Relaxed crystal structures

Er2(CN2)NBr (Cmmm), relaxed in r2SCAN+rVV10:
{"group": "Cmmm", "cell": {"a": 9.072, "b": 12.966, "c": 3.664}, "sites": [["Er", "4g", 0.2197, 0, 0], ["Er", "4j", 0, 0.369, 0.5], ["C", "4e", 0.25, 0.25, 0], ["N", "4h", 0.3455, 0, 0.5], ["N", "8p", 0.1682, 0.3251, 0], ["Br", "4j", 0, 0.1274, 0.5]]}

CaEr2Te4 (P2/m), relaxed in r2SCAN+rVV10:
{"group": "P2/m", "cell": {"a": 7.443, "b": 4.348, "c": 7.641, "beta": 107.99}, "sites": [["Ca", "1a", 0, 0, 0], ["Er", "1f", 0, 0.5, 0.5], ["Er", "1g", 0.5, 0, 0.5], ["Te", "2m", 0.247, 0, 0.7386], ["Te", "2n", 0.261, 0.5, 0.2554]]}

SrEr2O4 (Pnma), relaxed in r2SCAN+rVV10:
{"group": "Pnma", "cell": {"a": 9.959, "b": 3.36, "c": 11.767}, "sites": [["Sr", "4c", 0.2475, 0.25, 0.1503], ["Er", "4c", 0.0767, 0.25, 0.3883], ["Er", "4c", 0.0773, 0.25, 0.8899], ["O", "4c", 0.0745, 0.25, 0.5772], ["O", "4c", 0.2887, 0.25, 0.8272], ["O", "4c", 0.3752, 0.25, 0.5198], ["O", "4c", 0.4842, 0.25, 0.2833]]}

Er2CdS4 (Fd-3m), relaxed in r2SCAN+rVV10:
{"group": "Fd-3m", "origin": 2, "cell": {"a": 11.106}, "sites": [["Er", "16c", 0, 0, 0], ["Cd", "8b", 0.375, 0.375, 0.375], ["S", "32e", 0.2427, 0.2427, 0.2427]]}

Er2ZnS4 (Fd-3m), relaxed in r2SCAN+rVV10:
{"group": "Fd-3m", "origin": 2, "cell": {"a": 10.839}, "sites": [["Er", "16c", 0, 0, 0], ["Zn", "8b", 0.375, 0.375, 0.375], ["S", "32e", 0.2483, 0.2483, 0.2483]]}

Er2MgSe4 (Pnma), relaxed in r2SCAN+rVV10:
{"group": "Pnma", "cell": {"a": 13.876, "b": 8.07, "c": 6.748}, "sites": [["Er", "4a", 0, 0, 0], ["Er", "4c", 0.2344, 0.25, 0.4955], ["Mg", "4c", 0.4053, 0.25, 0.9145], ["Se", "4c", 0.0737, 0.25, 0.7476], ["Se", "4c", 0.4104, 0.25, 0.2842], ["Se", "8d", 0.1709, 0.5033, 0.233]]}
